Relaxed structures: P42/mnm SnO2(100) on F-43m AlAs(110)

3 cells of SnO2(100) on 2 of AlAs(110), with [01-1] along [001]; the film is strained by +2.1% and −2.6% in the plane and +0.7% along its normal. The learned potential PET-MAD placed the film on the substrate, for up to three pairs of terminations. DFT then relaxed up to 6 Å on each side of the interface, with the rest of the substrate held and the rest of the film rigid, and the same atoms of each slab alone.

The strained slab of P42/mnm SnO2(100) alone (48 O and 24 Sn atoms), relaxed in r2SCAN+rVV10:
72
Lattice="0 5.6672 0 -8.0146 0 0 0 0 32" pbc="T T F"
O -7.406 1.76 6.601
O -2.064 3.649 6.601
O -4.735 5.538 6.601
Sn -5.717 1.315 7.609
Sn -0.375 3.204 7.609
Sn -3.046 5.093 7.609
O -3.749 1.266 8.467
O -6.42 3.155 8.467
O -1.077 5.044 8.467
O -6.46 0.264 9.156
O -1.117 2.153 9.156
O -3.789 4.042 9.156
Sn -0.334 0.427 10.031
Sn -3.005 2.317 10.031
Sn -5.677 4.206 10.03
O -2.2 0.622 10.93
O -4.871 2.511 10.93
O -7.543 4.4 10.93
O -7.541 1.57 11.508
O -2.198 3.459 11.509
O -4.87 5.348 11.508
Sn -5.68 1.369 12.412
Sn -0.337 3.258 12.412
Sn -3.008 5.147 12.412
O -3.826 1.16 13.335
O -6.498 3.049 13.335
O -1.155 4.938 13.335
O -6.497 0.214 13.882
O -1.153 2.103 13.882
O -3.825 3.993 13.882
Sn -0.336 0.423 14.804
Sn -3.008 2.312 14.804
Sn -5.679 4.201 14.804
O -2.19 0.631 15.725
O -4.862 2.52 15.725
O -7.533 4.409 15.725
O -7.535 1.575 16.276
O -2.192 3.464 16.276
O -4.864 5.353 16.276
Sn -5.68 1.369 17.195
Sn -0.337 3.258 17.195
Sn -3.008 5.147 17.195
O -3.826 1.16 18.118
O -6.498 3.049 18.118
O -1.155 4.938 18.118
O -6.497 0.214 18.665
O -1.153 2.103 18.665
O -3.825 3.993 18.665
Sn -0.336 0.423 19.587
Sn -3.008 2.312 19.587
Sn -5.679 4.201 19.587
O -2.197 0.625 20.49
O -4.868 2.514 20.49
O -7.54 4.404 20.49
O -7.542 1.567 21.073
O -2.199 3.456 21.073
O -4.87 5.346 21.073
Sn -5.675 1.373 21.972
Sn -0.332 3.262 21.972
Sn -3.004 5.151 21.972
O -3.788 1.208 22.846
O -6.46 3.097 22.846
O -1.117 4.986 22.846
O -6.417 0.319 23.537
O -1.074 2.208 23.537
O -3.745 4.097 23.537
Sn -0.369 0.372 24.396
Sn -3.04 2.261 24.396
Sn -5.712 4.151 24.396
O -2.051 0.825 25.41
O -4.723 2.715 25.41
O -7.394 4.604 25.41
